Relaxed surfaces of IrB (P-6m2)

Miller indices refer to the conventional cell with roughly a = 3.0 Å, c = 2.7 Å. A slab's termination, or an adsorbate's site, needn't be the most stable one. Unless it was free, the lattice is the bulk crystal's, which may come from another functional.

A (10-10) slab (12 B and 12 Ir atoms), relaxed in r2SCAN with the first 8 atoms held:
24
Lattice="4.0607 0 0 0.4719 4.0331 0 0 0 28.3315" pbc="T T F"
Ir 0 0 12.414
Ir 2.266 2.017 12.414
B 2.03 0 13.29
B 0.236 2.017 13.29
Ir 1.133 1.008 15.041
Ir 3.399 3.025 15.041
B 3.163 1.008 15.917
B 1.369 3.025 15.917
Ir 0.096 0.085 7.38
Ir 2.36 2.1 7.376
B 2.124 0.081 8.01
B 0.327 2.1 8.01
Ir 1.181 1.051 9.853
Ir 3.446 3.066 9.852
B 3.205 1.045 10.671
B 1.41 3.062 10.671
Ir 2.257 2.008 17.641
Ir 4.496 4 17.634
B 1.866 0.122 18.588
B 0.338 1.839 18.588
Ir 3.366 2.995 20.031
Ir 0.762 0.678 20.637
B 2.74 1.175 20.896
B 1.485 2.585 20.896

A (11-21) slab (24 B and 24 Ir atoms), relaxed in r2SCAN:
48
Lattice="5.2543 0 0 0 6.1926 0 0 0 30.1879" pbc="T T F"
B 4.454 6.131 7.917
Ir 2.752 0.992 8.1
Ir 5.13 4.191 8.145
B 0.965 6.096 8.23
B 3.469 2.934 8.341
Ir 2.535 4.639 9.118
Ir 0.002 1.592 9.177
B 0.859 3.534 9.817
B 3.483 0.391 9.906
Ir 2.575 2.325 10.562
Ir 5.226 5.43 10.579
B 0.836 1.154 11.123
B 3.429 4.266 11.084
Ir 5.168 3.007 11.787
Ir 2.562 6.111 11.818
B 3.446 1.807 12.489
B 0.816 4.882 12.495
Ir 5.202 0.637 13.116
Ir 2.567 3.733 13.113
B 0.809 2.576 13.755
B 3.439 5.669 13.777
Ir 5.173 4.469 14.446
Ir 2.552 1.379 14.458
B 0.805 0.179 15.096
B 3.433 3.287 15.092
Ir 5.179 2.088 15.73
Ir 2.546 5.191 15.742
B 3.436 0.891 16.433
B 0.811 3.991 16.411
Ir 2.575 2.83 17.072
Ir 5.194 5.926 17.075
B 0.819 1.66 17.699
B 3.443 4.778 17.693
Ir 2.541 0.46 18.401
Ir 5.189 3.548 18.37
B 3.463 2.313 19.065
B 0.801 5.394 19.104
Ir 5.202 1.142 19.626
Ir 2.599 4.23 19.609
B 0.855 3.076 20.282
B 3.486 6.125 20.371
Ir 2.63 1.875 21.011
Ir 5.162 5.021 21.07
B 0.841 0.533 21.847
B 3.592 3.563 21.958
Ir 2.503 5.468 22.043
Ir 0.125 2.475 22.088
B 1.827 3.528 22.271

A (21-30) slab (30 B and 30 Ir atoms), relaxed in r2SCAN with the first 24 atoms held:
60
Lattice="5.3987 0 0 0 8.0261 0 0 0 28.5526" pbc="T T F"
B 1.35 1.72 11.463
B 4.049 1.72 11.463
Ir 0 6.306 12.125
Ir 2.699 6.306 12.125
B 1.35 4.586 12.456
B 4.049 4.586 12.456
Ir 0 1.147 13.118
Ir 2.699 1.147 13.118
B 1.35 7.453 13.449
B 4.049 7.453 13.449
Ir 0 4.013 14.111
Ir 2.699 4.013 14.111
B 1.35 2.293 14.442
B 4.049 2.293 14.442
Ir 0 6.88 15.104
Ir 2.699 6.88 15.104
B 1.35 5.16 15.435
B 4.049 5.16 15.435
Ir 0 1.72 16.097
Ir 2.699 1.72 16.097
B 1.35 0 16.428
B 4.049 0 16.428
Ir 0 4.586 17.09
Ir 2.699 4.586 17.09
Ir 2.7 0.114 7.394
Ir 0 0.192 7.367
B 1.282 6.663 7.725
B 4.118 6.662 7.725
Ir 0 2.931 8.203
Ir 2.7 2.926 8.168
B 1.365 1.345 8.526
B 4.034 1.344 8.526
Ir 0.001 5.692 9.148
Ir 2.7 5.71 9.094
B 1.362 3.967 9.419
B 4.037 3.967 9.419
Ir 0 0.57 10.194
Ir 2.699 0.582 10.197
B 1.363 6.863 10.463
B 4.037 6.863 10.463
Ir 0 3.446 11.143
Ir 2.7 3.461 11.127
B 1.37 2.886 17.379
B 4.065 2.885 17.388
Ir 2.688 7.441 18.034
Ir 5.38 7.403 18.053
B 1.251 5.728 18.527
B 3.93 5.689 18.507
Ir 0.047 2.232 18.971
Ir 2.721 2.368 18.992
B 1.514 0.594 19.396
B 4.076 0.588 19.392
B 1.405 3.617 20.066
B 5.006 3.691 20.259
Ir 3.323 4.803 20.327
Ir 0.629 5.469 20.574
Ir 0.094 0.062 20.855
Ir 2.826 0.316 21.038
B 2.277 6.478 21.189
B 4.069 6.621 21.155

A (21-31) slab (30 B and 30 Ir atoms), relaxed in r2SCAN with the first 24 atoms held:
60
Lattice="5.9071 0 0 2.2067 7.8158 0 0 0 28.2988" pbc="T T F"
B 3.733 2.724 11.82
B 4.836 6.632 11.82
Ir 5.907 2.355 11.975
Ir 7.01 6.263 11.975
B 4.966 0.511 12.752
B 6.069 4.419 12.752
Ir 1.233 0.142 12.907
Ir 2.337 4.05 12.907
B 1.396 2.206 13.683
B 2.499 6.114 13.683
Ir 3.57 1.837 13.839
Ir 4.674 5.745 13.839
B 3.733 3.901 14.615
B 4.836 7.809 14.615
Ir 5.907 3.532 14.771
Ir 7.01 7.44 14.771
B 4.966 1.688 15.547
B 6.069 5.596 15.547
Ir 1.233 1.32 15.703
Ir 2.337 5.227 15.703
B 1.396 3.383 16.479
B 2.499 7.291 16.479
Ir 3.57 3.015 16.635
Ir 4.674 6.923 16.635
B 1.142 0.205 7.736
Ir 2.208 1.976 7.749
Ir 3.289 5.905 7.655
B 7.629 7.241 7.785
B 2.442 4.022 7.931
Ir 5.688 7.377 8.304
Ir 4.532 3.541 8.413
B 3.701 1.652 9.012
B 4.821 5.582 8.997
Ir 5.8 1.18 9.194
Ir 6.96 5.078 9.169
B 6.048 3.264 9.915
B 7.11 7.138 9.947
Ir 2.296 2.929 10.245
Ir 3.401 6.827 10.237
B 1.349 1.075 10.869
B 2.466 4.981 10.88
Ir 3.558 0.667 11.063
Ir 4.7 4.595 11.062
B 2.691 1.121 17.405
B 3.761 5.039 17.436
Ir 4.841 0.783 17.485
Ir 5.925 4.699 17.469
B 5.084 2.843 18.231
B 6.098 6.817 18.309
Ir 1.447 2.678 18.532
Ir 2.357 6.381 18.533
Ir 2.56 0.385 19.422
Ir 3.688 4.255 19.509
B 1.615 4.522 19.571
B 0.516 0.262 19.702
Ir 5.136 1.874 20.037
B 3.123 2.241 20.023
B 5.975 3.718 20.004
B 3.891 6.36 20.045
Ir 5.901 5.796 20.068

A (20-21) slab (13 B and 13 Ir atoms), relaxed in r2SCAN with the first 10 atoms held:
26
Lattice="3.0336 0 0 1.5168 6.004 0 0 0 28.6906" pbc="T T F"
Ir 1.517 3.705 11.885
B 3.034 2.108 12.081
Ir 3.034 0.128 13.066
B 3.034 4.535 13.263
Ir 3.034 2.555 14.247
B 1.517 0.958 14.444
Ir 3.034 4.982 15.428
B 1.517 3.386 15.625
Ir 1.517 1.406 16.609
B 1.517 5.813 16.806
B 3.034 4.227 7.392
Ir 1.517 5.754 7.387
Ir 3.034 2.422 8.354
B 1.517 0.846 8.499
Ir 3.034 4.802 9.616
B 1.517 3.15 9.696
Ir 1.517 1.248 10.738
B 1.517 5.679 10.906
Ir 1.517 3.844 17.778
B 3.034 2.298 18.057
Ir 3.034 0.309 18.901
B 3.034 4.728 19.093
Ir 3.034 2.663 20.199
B 1.517 1.267 20.687
Ir 3.034 5.251 21.087
B 1.517 3.877 21.217

A (30-31) slab (15 B and 15 Ir atoms), relaxed in r2SCAN with the first 12 atoms held:
30
Lattice="3.0336 0 0 1.5168 8.5135 0 0 0 26.3982" pbc="T T F"
B 3.034 0.203 10.908
Ir 1.517 4.324 11.325
B 3.034 2.77 11.741
Ir 1.517 6.892 12.158
B 3.034 5.338 12.574
Ir 3.034 0.946 12.991
B 3.034 7.906 13.407
Ir 3.034 3.514 13.824
B 1.517 1.96 14.24
Ir 3.034 6.081 14.657
B 1.517 4.527 15.073
Ir 1.517 0.135 15.49
Ir 1.517 8.288 7.366
B 3.034 6.801 7.599
Ir 3.034 2.473 8.163
B 1.517 0.958 8.381
Ir 3.034 5.166 8.806
B 1.517 3.624 9.17
Ir 3.034 7.683 9.744
B 1.517 6.061 10.047
Ir 1.517 1.755 10.531
B 1.517 7.143 15.948
Ir 1.517 2.718 16.27
B 3.034 1.159 16.676
Ir 1.517 5.253 17.153
B 3.034 3.905 17.856
Ir 1.517 7.746 18.088
B 3.034 6.246 18.187
Ir 3.034 1.951 18.574
B 1.517 0.644 18.921
